Relaxed structures from a DFT study of interstitial Mo inside the layer in free-standing monolayer MoSSe (Janus 2H)

They can include metastable forms and reference structures, such as a clean host or a free molecule. Learned potentials proposed many of the starting structures, and made any amorphous part.

A slab (Mo37S36Se36, charge +2), relaxed in r2SCAN+rVV10:
109
Lattice="19.4219 0 0 -9.7109 16.8198 0 0 0 19" pbc="T T F"
Se -0.003 2.261 7.75
Se -7.753 15.685 7.75
Se 7.747 15.685 7.749
Se 3.257 1.88 7.928
Se 6.492 1.88 7.9
Se 9.708 1.875 7.9
Se 12.924 1.88 7.9
Se 16.159 1.88 7.928
Se 4.875 4.681 7.9
Se 8.098 4.674 7.9
Se 11.319 4.674 7.9
Se 14.542 4.681 7.9
Se -1.668 4.771 7.905
Se 1.663 4.771 7.905
Se -3.252 7.498 7.894
Se -0.003 7.509 7.891
Se 3.246 7.498 7.894
Se 6.479 7.468 7.9
Se 9.708 7.464 7.9
Se 12.937 7.468 7.9
Se -4.842 10.253 7.894
Se -1.616 10.279 7.895
Se 1.611 10.279 7.895
Se 4.837 10.253 7.894
Se 8.091 10.252 7.9
Se 11.325 10.252 7.9
Se -6.413 12.988 7.905
Se 6.407 12.988 7.905
Se -3.209 13.062 7.891
Se -0.003 13.074 7.895
Se 3.203 13.062 7.891
Se 9.708 13.053 7.928
Se -4.747 15.873 7.905
Se -1.593 15.881 7.894
Se 1.588 15.881 7.894
Se 4.742 15.873 7.905
Mo 9.708 16.817 8.509
Mo 6.526 0.006 9.597
Mo 9.708 0.004 9.596
Mo 12.89 0.006 9.597
Mo 4.874 2.813 9.597
Mo 8.099 2.81 9.597
Mo 11.318 2.81 9.597
Mo 14.542 2.813 9.597
Mo -1.631 2.897 9.597
Mo 1.626 2.897 9.597
Mo 3.269 5.647 9.597
Mo 6.484 5.607 9.597
Mo 9.708 5.604 9.597
Mo 12.933 5.607 9.597
Mo 16.147 5.647 9.597
Mo -0.003 5.662 9.589
Mo -1.624 8.421 9.593
Mo 1.618 8.421 9.593
Mo 4.859 8.404 9.596
Mo 8.093 8.395 9.597
Mo 11.323 8.395 9.597
Mo 14.558 8.404 9.596
Mo -3.229 11.202 9.593
Mo -0.003 11.211 9.592
Mo 3.224 11.202 9.593
Mo 6.451 11.159 9.597
Mo 9.708 11.186 9.597
Mo 12.965 11.159 9.597
Mo -8.017 13.957 9.597
Mo -4.808 13.985 9.589
Mo -1.608 14.009 9.593
Mo 1.603 14.009 9.593
Mo 4.803 13.985 9.589
Mo 8.011 13.958 9.597
Mo -6.389 16.778 9.597
Mo 6.383 16.778 9.597
Mo 9.708 16.817 10.661
S 3.252 1.876 11.093
S 6.491 1.878 11.124
S 9.708 1.874 11.124
S 12.925 1.878 11.124
S 16.165 1.876 11.092
S 4.873 4.681 11.124
S 8.097 4.674 11.124
S 11.319 4.674 11.124
S 14.543 4.681 11.124
S -1.659 4.759 11.11
S 1.653 4.759 11.11
S -3.249 7.498 11.126
S -0.003 7.505 11.124
S 3.243 7.498 11.126
S 6.478 7.469 11.124
S 9.708 7.464 11.124
S 12.938 7.469 11.124
S -4.841 10.256 11.126
S -1.616 10.279 11.122
S 1.611 10.279 11.122
S 4.835 10.256 11.126
S 8.09 10.253 11.124
S 11.326 10.253 11.124
S -6.418 13.002 11.11
S 6.413 13.003 11.11
S -3.212 13.063 11.124
S -0.003 13.074 11.122
S 3.206 13.063 11.124
S 9.708 13.059 11.092
S -4.762 15.871 11.11
S -1.595 15.878 11.126
S 1.589 15.878 11.126
S 4.757 15.871 11.11
S -0.003 2.227 11.25
S -7.783 15.702 11.251
S 7.777 15.702 11.251

A slab (Mo37S36Se36, charge +2, net moment 2 μB), relaxed in r2SCAN+rVV10:
109
Lattice="19.4219 0 0 -9.7109 16.8198 0 0 0 19" pbc="T T F"
Se -0.004 2.244 7.708
Se -7.769 15.693 7.708
Se 7.793 15.712 7.721
Se 3.246 1.874 7.928
Se 6.488 1.879 7.891
Se 9.712 1.875 7.889
Se 12.931 1.88 7.889
Se 16.168 1.89 7.916
Se 4.873 4.678 7.891
Se 8.098 4.674 7.89
Se 11.323 4.676 7.889
Se 14.548 4.684 7.89
Se -1.659 4.763 7.895
Se 1.654 4.762 7.891
Se -3.246 7.5 7.884
Se 0.002 7.509 7.884
Se 3.249 7.497 7.888
Se 6.481 7.472 7.889
Se 9.712 7.466 7.889
Se 12.942 7.471 7.888
Se -4.838 10.258 7.884
Se -1.611 10.283 7.884
Se 1.619 10.285 7.884
Se 4.848 10.263 7.886
Se 8.094 10.257 7.889
Se 11.331 10.256 7.89
Se -6.416 13 7.896
Se 6.433 13.014 7.898
Se -3.207 13.066 7.884
Se 0.006 13.079 7.884
Se 3.217 13.07 7.882
Se 9.721 13.055 7.916
Se -4.759 15.87 7.891
Se -1.594 15.884 7.888
Se 1.602 15.886 7.886
Se 4.777 15.882 7.898
Mo 0.022 0.011 8.538
Mo 6.514 0.007 9.588
Mo 9.713 0.005 9.585
Mo 12.911 0.009 9.587
Mo 4.874 2.813 9.589
Mo 8.101 2.808 9.586
Mo 11.322 2.811 9.585
Mo 14.544 2.815 9.586
Mo -1.631 2.896 9.589
Mo 1.615 2.905 9.59
Mo 3.264 5.638 9.588
Mo 6.483 5.611 9.586
Mo 9.71 5.605 9.585
Mo 12.938 5.61 9.585
Mo 16.157 5.649 9.587
Mo 0 5.654 9.581
Mo -1.619 8.424 9.582
Mo 1.623 8.427 9.582
Mo 4.862 8.408 9.585
Mo 8.096 8.398 9.585
Mo 11.328 8.398 9.585
Mo 14.563 8.407 9.584
Mo -3.224 11.205 9.582
Mo 0.004 11.214 9.581
Mo 3.233 11.208 9.582
Mo 6.463 11.175 9.587
Mo 9.711 11.187 9.587
Mo 12.972 11.166 9.587
Mo -8.021 13.958 9.589
Mo -4.813 13.991 9.582
Mo -1.601 14.011 9.583
Mo 1.613 14.014 9.582
Mo 4.82 13.995 9.581
Mo 8.047 13.973 9.587
Mo -6.388 16.766 9.59
Mo 6.414 16.8 9.587
Mo 0.019 0.01 10.728
S 3.239 1.87 11.075
S 6.49 1.88 11.116
S 9.713 1.874 11.113
S 12.93 1.88 11.114
S 16.172 1.889 11.083
S 4.874 4.679 11.115
S 8.098 4.675 11.111
S 11.323 4.676 11.112
S 14.549 4.683 11.111
S -1.655 4.756 11.107
S 1.647 4.757 11.112
S -3.243 7.502 11.115
S 0.002 7.507 11.113
S 3.245 7.497 11.113
S 6.48 7.473 11.113
S 9.712 7.466 11.112
S 12.943 7.472 11.112
S -4.835 10.259 11.115
S -1.611 10.283 11.111
S 1.619 10.285 11.111
S 4.847 10.264 11.114
S 8.094 10.257 11.114
S 11.331 10.257 11.112
S -6.42 13.008 11.106
S 6.435 13.025 11.102
S -3.208 13.067 11.113
S 0.007 13.078 11.111
S 3.218 13.07 11.113
S 9.722 13.058 11.085
S -4.767 15.866 11.112
S -1.595 15.881 11.113
S 1.603 15.884 11.113
S 4.787 15.878 11.102
S -0.003 2.237 11.292
S -7.774 15.698 11.292
S 7.798 15.716 11.28

A slab (Mo37S36Se36, charge +2), relaxed in r2SCAN+rVV10:
109
Lattice="19.4219 0 0 -9.7109 16.8198 0 0 0 19" pbc="T T F"
Se 6.486 1.878 7.844
Se 9.702 1.878 7.844
Se 8.094 4.678 7.839
Se -1.617 4.883 7.768
Se -3.259 7.536 7.848
Se 0.025 7.536 7.847
Se 3.251 7.48 7.844
Se 6.481 7.473 7.84
Se 9.707 7.473 7.839
Se 12.936 7.48 7.844
Se -4.852 10.28 7.832
Se -1.617 10.293 7.831
Se 1.618 10.28 7.832
Se 4.86 10.266 7.844
Se 11.328 10.266 7.844
Se -6.433 13.032 7.848
Se 3.198 13.032 7.848
Se -3.223 13.075 7.831
Se -0.011 13.075 7.831
Se -7.909 15.78 7.769
Se 4.675 15.78 7.769
Se -4.791 15.876 7.848
Se -1.617 15.883 7.832
Se 1.556 15.876 7.848
Se 3.254 1.869 7.883
Se 12.934 1.87 7.883
Se 1.628 4.685 7.883
Se 4.865 4.677 7.853
Se 11.323 4.677 7.853
Se 14.559 4.686 7.882
Se 8.094 10.27 7.853
Se 6.468 13.068 7.883
Se 9.719 13.068 7.882
Se 0.023 1.881 7.951
Se 16.165 1.881 7.952
Se 8.094 15.86 7.952
Mo 6.509 0.002 9.54
Mo 9.679 0.002 9.54
Mo 8.094 2.814 9.538
Mo 6.483 5.611 9.538
Mo 9.704 5.611 9.538
Mo -4.873 8.438 9.54
Mo -1.617 8.449 9.537
Mo 1.639 8.438 9.54
Mo 4.866 8.405 9.538
Mo 8.094 8.401 9.538
Mo 11.321 8.405 9.539
Mo -6.458 11.183 9.54
Mo -3.232 11.215 9.53
Mo -0.002 11.215 9.529
Mo 3.223 11.183 9.54
Mo -4.82 13.997 9.537
Mo -1.617 14.012 9.53
Mo 1.586 13.997 9.537
Mo 1.682 2.839 9.597
Mo 4.881 2.806 9.55
Mo 11.307 2.805 9.55
Mo 14.505 2.84 9.597
Mo -1.616 3.326 9.611
Mo 3.252 5.626 9.55
Mo 12.935 5.626 9.55
Mo -3.243 5.696 9.562
Mo 0.009 5.696 9.562
Mo 6.465 11.191 9.551
Mo 9.722 11.192 9.551
Mo 8.094 13.944 9.597
Mo -8.018 13.966 9.563
Mo 4.783 13.966 9.563
Mo -9.257 16.56 9.612
Mo 6.025 16.56 9.612
Mo -6.391 16.782 9.563
Mo 3.158 16.782 9.563
Mo 17.806 0.935 9.651
S 0.049 1.897 11.143
S 3.293 1.868 11.084
S 6.497 1.874 11.07
S 9.691 1.873 11.07
S 12.896 1.868 11.084
S 16.139 1.896 11.141
S 1.646 4.719 11.084
S 4.877 4.684 11.067
S 8.094 4.679 11.065
S 11.311 4.684 11.067
S 14.541 4.72 11.085
S 3.253 7.492 11.069
S 6.482 7.472 11.065
S 9.706 7.472 11.065
S 12.934 7.492 11.07
S -3.258 7.558 11.074
S 0.024 7.558 11.075
S -4.844 10.284 11.068
S -1.617 10.301 11.064
S 1.61 10.285 11.068
S 4.85 10.258 11.07
S 8.094 10.255 11.067
S 11.337 10.258 11.07
S -6.412 13.021 11.075
S 3.178 13.021 11.075
S 6.448 13.036 11.085
S 9.74 13.036 11.085
S -3.216 13.071 11.064
S -0.018 13.071 11.064
S 8.093 15.831 11.142
S -4.771 15.863 11.075
S -1.617 15.874 11.068
S 1.537 15.863 11.075
S -1.617 4.955 11.231
S -7.846 15.744 11.232
S 4.613 15.745 11.231

A slab (Mo37S36Se36), relaxed in r2SCAN+rVV10:
109
Lattice="19.4219 0 0 -9.7109 16.8198 0 0 0 19" pbc="T T F"
Se -0.002 2.202 7.684
Se -7.805 15.716 7.683
Se 7.801 15.716 7.684
Se 3.241 1.87 7.913
Se 6.482 1.873 7.887
Se 9.709 1.871 7.888
Se 12.936 1.873 7.887
Se 16.176 1.871 7.913
Se -1.65 4.737 7.894
Se 1.645 4.737 7.894
Se 4.863 4.676 7.887
Se 8.094 4.672 7.888
Se 11.323 4.672 7.888
Se 14.554 4.676 7.887
Se -3.245 7.491 7.881
Se -0.002 7.501 7.878
Se 3.241 7.491 7.881
Se 6.475 7.471 7.888
Se 9.709 7.469 7.888
Se 12.942 7.471 7.888
Se -4.845 10.263 7.881
Se -1.616 10.279 7.88
Se 1.612 10.279 7.88
Se 4.841 10.263 7.881
Se 8.09 10.265 7.887
Se 11.327 10.265 7.887
Se -6.433 13.021 7.893
Se 6.429 13.022 7.894
Se -3.215 13.066 7.877
Se -0.002 13.075 7.88
Se 3.211 13.066 7.878
Se 9.709 13.072 7.913
Se -4.785 15.875 7.894
Se -1.602 15.879 7.881
Se 1.598 15.88 7.881
Se 4.781 15.875 7.894
Mo 9.709 16.818 8.614
Mo 4.866 2.808 9.58
Mo 8.095 2.806 9.58
Mo 11.323 2.806 9.58
Mo 14.552 2.808 9.58
Mo -1.622 2.871 9.581
Mo 1.617 2.871 9.581
Mo 3.255 5.639 9.581
Mo 6.478 5.606 9.58
Mo 9.709 5.604 9.58
Mo 12.939 5.606 9.58
Mo 16.163 5.639 9.581
Mo -0.002 5.654 9.575
Mo -1.62 8.421 9.576
Mo 1.616 8.421 9.576
Mo 4.853 8.408 9.578
Mo 8.092 8.401 9.58
Mo 11.326 8.401 9.579
Mo 14.565 8.408 9.578
Mo -3.228 11.205 9.575
Mo -0.002 11.211 9.575
Mo 3.223 11.205 9.575
Mo 6.452 11.177 9.581
Mo 9.709 11.196 9.579
Mo 12.966 11.176 9.58
Mo -8.035 13.978 9.581
Mo -4.815 13.99 9.575
Mo -1.609 14.008 9.575
Mo 1.605 14.008 9.576
Mo 4.811 13.99 9.575
Mo 8.03 13.978 9.581
Mo -6.415 16.783 9.581
Mo -3.199 16.818 9.581
Mo -0.002 16.817 9.578
Mo 3.195 16.818 9.581
Mo 6.411 16.784 9.581
Mo 9.709 16.818 10.785
S 3.238 1.869 11.066
S 6.482 1.871 11.104
S 9.709 1.869 11.102
S 12.935 1.872 11.104
S 16.179 1.869 11.066
S -1.645 4.739 11.096
S 1.64 4.739 11.096
S 4.863 4.677 11.104
S 8.094 4.672 11.104
S 11.324 4.672 11.104
S 14.555 4.677 11.104
S -3.242 7.494 11.106
S -0.002 7.503 11.107
S 3.238 7.494 11.106
S 6.474 7.472 11.102
S 9.709 7.469 11.104
S 12.944 7.472 11.102
S -4.841 10.264 11.106
S -1.615 10.28 11.103
S 1.611 10.28 11.103
S 4.837 10.264 11.106
S 8.089 10.265 11.103
S 11.328 10.265 11.103
S -6.429 13.025 11.095
S 6.425 13.025 11.096
S -3.214 13.065 11.107
S -0.002 13.074 11.103
S 3.21 13.065 11.107
S 9.709 13.075 11.066
S -4.786 15.87 11.096
S -1.601 15.875 11.106
S 1.597 15.875 11.106
S 4.782 15.87 11.096
S -0.002 2.234 11.317
S -7.776 15.699 11.316
S 7.772 15.7 11.316

A slab (Mo37S36Se36, charge +1, net moment 1 μB), relaxed in r2SCAN+rVV10:
109
Lattice="19.4219 0 0 -9.7109 16.8198 0 0 0 19" pbc="T T F"
Se -0.002 2.237 7.718
Se -7.774 15.698 7.718
Se 7.773 15.7 7.718
Se 3.252 1.876 7.922
Se 6.489 1.877 7.896
Se 9.71 1.874 7.897
Se 12.931 1.877 7.896
Se 16.168 1.877 7.922
Se 4.871 4.68 7.896
Se 8.097 4.674 7.896
Se 11.322 4.674 7.896
Se 14.549 4.68 7.896
Se -1.658 4.757 7.901
Se 1.656 4.757 7.9
Se -3.247 7.496 7.89
Se -0.001 7.507 7.887
Se 3.245 7.496 7.89
Se 6.479 7.471 7.896
Se 9.71 7.467 7.896
Se 12.941 7.471 7.896
Se -4.842 10.258 7.89
Se -1.615 10.28 7.89
Se 1.613 10.28 7.89
Se 4.84 10.258 7.89
Se 8.092 10.259 7.896
Se 11.328 10.258 7.896
Se -6.419 13.004 7.901
Se 6.418 13.005 7.901
Se -3.21 13.064 7.887
Se -0.001 13.075 7.89
Se 3.208 13.065 7.887
Se 9.71 13.062 7.922
Se -4.763 15.874 7.901
Se -1.596 15.881 7.89
Se 1.594 15.881 7.89
Se 4.761 15.874 7.901
Mo 0.001 0 8.552
Mo 6.521 0.002 9.591
Mo 9.71 0.001 9.59
Mo 12.899 0.002 9.591
Mo 4.872 2.812 9.59
Mo 8.098 2.809 9.591
Mo 11.321 2.809 9.591
Mo 14.548 2.812 9.59
Mo -1.626 2.887 9.589
Mo 1.624 2.887 9.589
Mo 3.263 5.645 9.591
Mo 6.482 5.607 9.59
Mo 9.71 5.605 9.591
Mo 12.937 5.608 9.591
Mo 16.157 5.645 9.591
Mo -0.001 5.659 9.584
Mo -1.621 8.422 9.586
Mo 1.619 8.422 9.586
Mo 4.857 8.407 9.59
Mo 8.094 8.399 9.59
Mo 11.326 8.399 9.591
Mo 14.563 8.407 9.59
Mo -3.227 11.204 9.586
Mo -0.001 11.212 9.586
Mo 3.225 11.204 9.586
Mo 6.453 11.168 9.591
Mo 9.71 11.191 9.59
Mo 12.968 11.168 9.591
Mo -8.023 13.967 9.589
Mo -4.809 13.988 9.584
Mo -1.607 14.009 9.587
Mo 1.606 14.009 9.587
Mo 4.808 13.988 9.584
Mo 8.022 13.967 9.589
Mo -6.399 16.781 9.589
Mo 6.397 16.782 9.589
Mo 0 -0.001 10.711
S 3.247 1.874 11.08
S 6.488 1.876 11.116
S 9.71 1.872 11.115
S 12.932 1.876 11.116
S 16.173 1.874 11.08
S 1.648 4.75 11.105
S 4.869 4.679 11.116
S 8.097 4.674 11.117
S 11.323 4.674 11.117
S 14.551 4.68 11.116
S -1.65 4.75 11.105
S -3.244 7.497 11.118
S -0.001 7.505 11.118
S 3.242 7.497 11.118
S 6.477 7.471 11.115
S 9.71 7.468 11.117
S 12.943 7.472 11.115
S -4.839 10.261 11.118
S -1.614 10.28 11.115
S 1.613 10.28 11.115
S 4.838 10.261 11.118
S 8.091 10.26 11.116
S 11.329 10.26 11.116
S -6.422 13.014 11.105
S 6.42 13.015 11.105
S -3.211 13.065 11.118
S -0.001 13.075 11.115
S 3.21 13.065 11.118
S 9.71 13.067 11.08
S -4.773 15.871 11.105
S -1.596 15.877 11.118
S 1.595 15.878 11.118
S 4.772 15.871 11.105
S -0.002 2.23 11.281
S -7.78 15.702 11.282
S 7.779 15.703 11.282

A slab (Mo37S36Se36, charge +2), relaxed in HSE06:
109
Lattice="19.289 0 0 -9.6445 16.7047 0 0 0 19" pbc="T T F"
Se 0.001 2.258 7.758
Se -7.688 15.575 7.757
Se 7.69 15.575 7.758
Se 3.24 1.87 7.932
Se 6.452 1.869 7.907
Se 9.645 1.864 7.908
Se 12.838 1.869 7.907
Se 16.05 1.87 7.932
Se 8.046 4.644 7.907
Se 11.244 4.644 7.907
Se -1.655 4.742 7.91
Se 1.656 4.742 7.91
Se 4.845 4.651 7.907
Se 14.445 4.651 7.907
Se -3.226 7.45 7.901
Se 3.228 7.45 7.901
Se 6.438 7.419 7.908
Se 9.645 7.414 7.908
Se 12.852 7.419 7.908
Se 0.001 7.46 7.897
Se -4.805 10.184 7.901
Se -1.602 10.211 7.901
Se 1.603 10.211 7.901
Se 4.807 10.184 7.901
Se 8.038 10.183 7.907
Se 11.252 10.183 7.907
Se -6.365 12.899 7.91
Se 6.366 12.899 7.91
Se -3.183 12.974 7.897
Se 0.001 12.986 7.901
Se 3.184 12.974 7.897
Se 9.645 12.963 7.933
Se -4.709 15.767 7.91
Se -1.578 15.774 7.901
Se 1.58 15.774 7.901
Se 4.711 15.767 7.91
Mo 0.001 0 8.529
Mo 6.485 0.006 9.596
Mo 9.645 0.004 9.595
Mo 12.805 0.006 9.596
Mo 4.844 2.796 9.596
Mo 8.046 2.792 9.596
Mo 11.244 2.792 9.596
Mo 14.446 2.796 9.596
Mo -1.616 2.88 9.593
Mo 1.617 2.88 9.593
Mo 0.001 5.625 9.587
Mo 3.249 5.612 9.596
Mo 6.442 5.571 9.596
Mo 9.645 5.568 9.597
Mo 12.848 5.571 9.596
Mo 16.041 5.612 9.596
Mo 4.827 8.349 9.595
Mo 8.041 8.34 9.596
Mo 11.249 8.34 9.596
Mo 14.463 8.349 9.595
Mo -1.609 8.366 9.59
Mo 1.61 8.366 9.59
Mo -3.203 11.127 9.59
Mo 0.001 11.136 9.59
Mo 3.204 11.127 9.59
Mo 6.409 11.085 9.596
Mo 9.645 11.111 9.596
Mo 12.881 11.085 9.596
Mo -7.958 13.864 9.593
Mo -4.772 13.891 9.587
Mo -1.594 13.915 9.59
Mo 1.595 13.915 9.59
Mo 4.773 13.891 9.587
Mo 7.959 13.864 9.594
Mo -6.342 16.664 9.593
Mo 6.343 16.664 9.593
Mo 0.001 0 10.646
S 3.235 1.867 11.083
S 6.45 1.867 11.115
S 9.645 1.862 11.115
S 12.84 1.867 11.115
S 16.055 1.867 11.084
S 8.045 4.644 11.116
S 11.245 4.644 11.117
S -1.644 4.73 11.102
S 1.645 4.73 11.102
S 4.842 4.651 11.115
S 14.448 4.651 11.115
S -3.222 7.449 11.117
S 3.223 7.449 11.117
S 6.436 7.42 11.115
S 9.645 7.415 11.117
S 12.854 7.42 11.115
S 0.001 7.456 11.115
S -4.803 10.188 11.117
S -1.602 10.211 11.112
S 1.603 10.211 11.112
S 4.805 10.188 11.117
S 8.038 10.185 11.115
S 11.252 10.185 11.115
S -6.37 12.915 11.102
S 6.371 12.915 11.102
S -3.186 12.976 11.115
S 0.001 12.986 11.112
S 3.188 12.976 11.115
S 9.645 12.969 11.084
S -4.725 15.763 11.102
S -1.581 15.77 11.117
S 1.582 15.77 11.117
S 4.727 15.763 11.102
S 0.001 2.228 11.242
S -7.714 15.59 11.243
S 7.716 15.59 11.242

A slab (Mo37S36Se36, charge +2), relaxed in HSE06:
109
Lattice="19.289 0 0 -9.6445 16.7047 0 0 0 19" pbc="T T F"
Se 6.443 1.866 7.848
Se 9.636 1.866 7.848
Se 8.04 4.648 7.843
Se -1.605 4.855 7.78
Se 3.231 7.431 7.848
Se 6.438 7.423 7.843
Se 9.642 7.423 7.843
Se 12.849 7.431 7.847
Se -4.817 10.211 7.833
Se -1.604 10.224 7.832
Se 1.608 10.211 7.834
Se 4.827 10.196 7.848
Se 11.253 10.196 7.848
Se -3.199 12.987 7.832
Se -0.01 12.987 7.832
Se -7.849 15.671 7.78
Se 4.64 15.671 7.781
Se -1.605 15.775 7.833
Se 3.234 1.858 7.89
Se 12.846 1.858 7.89
Se 4.833 4.646 7.858
Se 11.247 4.646 7.858
Se 1.619 4.656 7.89
Se 14.461 4.656 7.89
Se -3.236 7.487 7.85
Se 0.027 7.487 7.85
Se 8.04 10.201 7.858
Se -6.386 12.943 7.85
Se 3.177 12.943 7.851
Se 6.425 12.979 7.89
Se 9.655 12.979 7.89
Se -4.755 15.768 7.85
Se 1.546 15.768 7.85
Se 0.024 1.87 7.966
Se 16.056 1.87 7.966
Se 8.04 15.754 7.966
Mo 6.467 0.002 9.535
Mo 9.612 0.002 9.535
Mo 4.85 2.787 9.547
Mo 8.04 2.796 9.534
Mo 11.229 2.787 9.547
Mo 3.231 5.591 9.547
Mo 6.441 5.574 9.534
Mo 9.639 5.574 9.534
Mo 12.849 5.591 9.547
Mo 4.834 8.349 9.534
Mo 8.04 8.345 9.534
Mo 11.246 8.349 9.534
Mo -4.837 8.384 9.535
Mo -1.605 8.395 9.531
Mo 1.628 8.384 9.535
Mo -6.41 11.107 9.535
Mo -3.208 11.141 9.523
Mo -0.001 11.14 9.523
Mo 3.201 11.107 9.535
Mo 6.421 11.115 9.547
Mo 9.659 11.115 9.547
Mo -4.784 13.902 9.531
Mo -1.605 13.917 9.523
Mo 1.575 13.902 9.532
Mo 1.677 2.824 9.597
Mo 14.403 2.824 9.597
Mo -1.605 3.304 9.615
Mo -3.221 5.663 9.561
Mo 0.011 5.663 9.561
Mo 8.04 13.845 9.597
Mo -7.957 13.868 9.561
Mo 4.748 13.868 9.561
Mo -9.192 16.447 9.615
Mo 5.983 16.447 9.615
Mo -6.341 16.667 9.561
Mo 3.132 16.667 9.561
Mo 17.684 0.93 9.654
S 0.051 1.885 11.132
S 3.276 1.857 11.076
S 6.456 1.861 11.058
S 9.624 1.861 11.058
S 12.804 1.857 11.076
S 16.029 1.885 11.132
S 8.04 4.649 11.054
S 1.639 4.692 11.076
S 4.846 4.654 11.057
S 11.234 4.654 11.056
S 14.441 4.693 11.076
S 3.232 7.445 11.058
S 6.439 7.422 11.054
S 9.641 7.422 11.054
S 12.848 7.445 11.058
S -3.234 7.514 11.064
S 0.025 7.514 11.064
S -4.808 10.217 11.056
S -1.605 10.234 11.05
S 1.599 10.217 11.056
S 4.816 10.188 11.058
S 8.04 10.186 11.057
S 11.264 10.188 11.058
S -6.362 12.931 11.064
S 3.152 12.931 11.064
S 6.403 12.944 11.076
S 9.677 12.944 11.076
S -3.191 12.982 11.05
S -0.018 12.982 11.05
S 8.04 15.723 11.132
S -4.732 15.753 11.064
S -1.605 15.765 11.056
S 1.523 15.753 11.064
S -1.605 4.936 11.22
S -7.78 15.631 11.22
S 4.57 15.631 11.22

A slab (Mo37S36Se36, charge +2, net moment 2 μB), relaxed in HSE06:
109
Lattice="19.289 0 0 -9.6445 16.7047 0 0 0 19" pbc="T T F"
Se -0.006 2.231 7.715
Se -7.716 15.584 7.717
Se 7.732 15.6 7.723
Se 3.225 1.862 7.938
Se 6.443 1.866 7.897
Se 9.643 1.862 7.896
Se 12.839 1.867 7.894
Se 16.053 1.878 7.922
Se 4.838 4.646 7.897
Se 8.041 4.642 7.897
Se 11.243 4.643 7.895
Se -1.65 4.73 7.898
Se 1.641 4.73 7.892
Se 14.446 4.652 7.896
Se -3.226 7.448 7.889
Se 3.226 7.444 7.894
Se 6.435 7.42 7.896
Se 9.643 7.414 7.895
Se 12.852 7.42 7.894
Se 0 7.457 7.889
Se -4.807 10.187 7.889
Se -1.601 10.212 7.89
Se 1.607 10.214 7.89
Se 4.813 10.192 7.892
Se 8.037 10.185 7.894
Se 11.252 10.184 7.896
Se -6.375 12.911 7.9
Se 6.39 12.924 7.905
Se -3.187 12.976 7.889
Se 0.004 12.989 7.89
Se 3.195 12.981 7.888
Se 9.652 12.962 7.92
Se -4.729 15.761 7.893
Se -1.585 15.775 7.894
Se 1.59 15.777 7.893
Se 4.743 15.775 7.905
Mo 0.014 0.009 8.558
Mo 6.465 0.004 9.586
Mo 9.646 0.004 9.583
Mo 12.821 0.009 9.586
Mo 4.843 2.795 9.588
Mo 8.043 2.787 9.584
Mo 11.243 2.791 9.583
Mo 14.442 2.795 9.584
Mo -1.627 2.88 9.588
Mo 1.603 2.893 9.589
Mo -0.001 5.614 9.578
Mo 3.237 5.597 9.586
Mo 6.436 5.571 9.584
Mo 9.642 5.566 9.584
Mo 12.847 5.572 9.583
Mo 16.046 5.61 9.584
Mo 8.039 8.34 9.583
Mo 11.249 8.339 9.583
Mo 14.463 8.35 9.581
Mo -1.61 8.366 9.579
Mo 1.61 8.368 9.58
Mo 4.827 8.35 9.583
Mo -3.205 11.127 9.579
Mo 0.003 11.138 9.578
Mo 3.209 11.132 9.58
Mo 6.418 11.097 9.586
Mo 9.642 11.109 9.584
Mo 12.882 11.09 9.584
Mo -7.969 13.856 9.587
Mo -4.782 13.897 9.578
Mo -1.593 13.915 9.58
Mo 1.601 13.917 9.58
Mo 4.786 13.899 9.579
Mo 7.994 13.881 9.585
Mo -6.34 16.647 9.588
Mo 6.373 16.683 9.585
Mo 0.011 0.007 10.727
S 3.217 1.858 11.065
S 6.445 1.866 11.108
S 9.644 1.86 11.104
S 12.839 1.867 11.106
S 16.056 1.878 11.074
S 4.839 4.648 11.107
S 8.041 4.642 11.103
S 11.244 4.644 11.103
S -1.645 4.725 11.098
S 1.633 4.727 11.107
S 14.447 4.652 11.101
S -3.223 7.45 11.105
S 3.222 7.445 11.103
S 6.434 7.421 11.103
S 9.644 7.415 11.103
S 12.853 7.421 11.102
S 0 7.455 11.102
S -4.804 10.188 11.105
S -1.602 10.212 11.1
S 1.606 10.214 11.101
S 4.811 10.194 11.104
S 8.037 10.185 11.105
S 11.253 10.184 11.101
S -6.377 12.918 11.097
S 6.392 12.935 11.091
S -3.189 12.977 11.103
S 0.004 12.988 11.101
S 3.196 12.981 11.104
S 9.653 12.963 11.076
S -4.736 15.755 11.106
S -1.587 15.772 11.103
S 1.59 15.774 11.104
S 4.754 15.77 11.092
S -0.006 2.231 11.285
S -7.717 15.585 11.283
S 7.732 15.6 11.28
